Relaxed surfaces of WC (P-6m2)

Miller indices refer to the conventional cell with roughly a = 2.9 Å, c = 2.8 Å. A slab's termination, or an adsorbate's site, needn't be the most stable one. Unless it was free, the lattice is the bulk crystal's, which may come from another functional.

A (10-10) slab (6 C and 6 W atoms), relaxed in PBEsol with the first 4 atoms held:
12
Lattice="2.8271 0 0 0 2.8988 0 0 0 28.129" pbc="T T F"
W 0 0 12.391
C 1.414 1.449 13.228
W 0 1.449 14.901
C 1.414 0 15.738
W 0 0 7.422
C 1.414 1.449 8.199
W 0 1.449 9.88
C 1.414 0 10.718
W 0 0 17.414
C 1.414 1.449 18.236
W 0 1.449 19.944
C 1.414 0 20.543

A (11-20) slab (11 C and 11 W atoms), relaxed in PBEsol:
22
Lattice="2.8271 0 0 0 5.0209 0 0 0 29.234" pbc="T T F"
C 1.414 3.476 7.532
W 0 4.934 7.474
C 1.414 0.848 8.82
W 0 2.51 8.814
C 1.414 3.34 10.276
W 0 5.017 10.276
C 1.414 0.828 11.723
W 0 2.501 11.717
C 1.414 3.341 13.166
W 0 5.012 13.168
C 1.414 0.829 14.617
W 0 2.501 14.617
C 1.414 3.341 16.068
W 0 5.012 16.066
C 1.414 0.828 17.511
W 0 2.501 17.517
C 1.414 3.34 18.958
W 0 5.017 18.958
C 1.414 0.848 20.415
W 0 2.51 20.42
C 1.414 3.476 21.702
W 0 4.934 21.76

A (10-11) slab (8 C and 8 W atoms), relaxed in PBEsol with the first 6 atoms held:
16
Lattice="2.8988 0 0 1.4494 3.7808 0 0 0 28.193" pbc="T T F"
W 1.449 2.561 11.437
C 2.899 3.062 13.001
W 2.899 0.894 13.314
C 1.449 1.395 14.879
W 2.899 3.008 15.191
C 1.449 3.509 16.756
C 1.449 0.605 7.425
W 2.899 2.084 7.7
C 1.449 2.6 9.253
W 1.449 0.453 9.546
C 2.899 0.959 11.122
W 1.449 1.341 17.068
C 2.899 1.844 18.651
W 1.449 3.464 18.943
C 1.449 0.188 20.514
W 2.899 1.776 20.732

A (30-31) slab (15 C and 15 W atoms), relaxed in PBEsol with the first 12 atoms held:
30
Lattice="2.8988 0 0 1.4494 8.845 0 0 0 26.3748" pbc="T T F"
C 2.899 0.405 10.981
W 1.449 4.709 11.382
C 2.899 3.116 11.783
W 1.449 7.42 12.184
C 2.899 5.827 12.586
W 2.899 1.286 12.987
C 2.899 8.538 13.388
W 2.899 3.997 13.789
C 1.449 2.404 14.19
W 2.899 6.707 14.592
C 1.449 5.114 14.993
W 1.449 0.573 15.394
W 1.449 8.716 7.488
C 2.899 7.272 7.858
W 2.899 2.64 8.228
C 1.449 1.094 8.576
W 2.899 5.443 8.953
C 1.449 3.836 9.313
W 2.899 8.131 9.802
C 1.449 6.503 10.183
W 1.449 2.003 10.578
C 1.449 7.824 15.79
W 1.449 3.306 16.165
C 2.899 1.706 16.578
W 1.449 5.979 17.044
C 2.899 4.355 17.412
W 1.449 8.693 17.804
C 2.899 7.185 17.965
W 2.899 2.54 18.496
C 1.449 1.161 18.784

A (20-21) slab (14 C and 14 W atoms), relaxed in PBEsol with the first 12 atoms held:
28
Lattice="2.8988 0 0 1.4494 6.1864 0 0 0 29.8451" pbc="T T F"
W 1.449 4.149 11.959
C 2.899 2.517 12.15
W 2.899 0.546 13.106
C 2.899 5.101 13.297
W 2.899 3.13 14.253
C 1.449 1.499 14.445
W 2.899 5.714 15.401
C 1.449 4.083 15.592
W 1.449 2.111 16.548
C 2.899 0.48 16.739
W 1.449 4.695 17.695
C 2.899 3.064 17.886
W 1.45 6.048 7.462
C 2.899 4.56 7.643
W 2.899 2.592 8.505
C 1.45 0.966 8.659
W 2.899 5.179 9.681
C 1.449 3.51 9.853
W 1.449 1.572 10.802
C 1.449 6.133 11.005
W 2.899 1.087 18.853
C 2.899 5.653 19.055
W 2.899 3.696 19.965
C 1.449 2.05 20.167
W 1.449 0.045 21.174
C 1.449 4.594 21.339
W 1.449 2.641 22.171
C 2.899 1.218 22.253

A (21-30) slab (15 C and 15 W atoms), relaxed in PBEsol with the first 10 atoms held:
30
Lattice="2.8271 0 0 0 7.6695 0 0 0 28.3403" pbc="T T F"
W 0 6.026 12.114
C 1.414 4.383 12.431
W 0 1.096 13.063
C 1.414 7.122 13.379
W 0 3.835 14.012
C 1.414 2.191 14.328
W 0 6.574 14.961
C 1.414 4.93 15.277
W 0 1.643 15.91
C 1.414 0 16.226
W 0 0.016 7.489
C 1.414 6.262 7.82
W 0 2.702 8.376
C 1.414 1.151 8.695
W 0 5.5 9.23
C 1.414 3.839 9.555
W 0 0.556 10.241
C 1.414 6.573 10.536
W 0 3.295 11.16
C 1.414 1.656 11.495
W 0 4.383 16.859
C 1.414 2.737 17.171
W 0 7.129 17.803
C 1.414 5.48 18.114
W 0 2.216 18.776
C 1.414 0.556 19.064
W 0 4.916 19.702
C 1.414 3.359 19.829
W 0 7.571 20.571
C 1.414 6.139 20.77
